Relaxed crystal structures

Ti2InB (P63/mmc), relaxed in r2SCAN:
{"group": "P6_3/mmc", "cell": {"a": 3.216, "c": 14.483}, "sites": [["Ti", "4f", "1/3", "2/3", 0.0812], ["In", "2d", "1/3", "2/3", 0.75], ["B", "2a", 0, 0, 0]]}

V2InN (P63/mmc), no spin, relaxed in r2SCAN:
{"group": "P6_3/mmc", "cell": {"a": 3.093, "c": 12.867}, "sites": [["V", "4f", "1/3", "2/3", 0.0702], ["In", "2d", "1/3", "2/3", 0.75], ["N", "2a", 0, 0, 0]]}
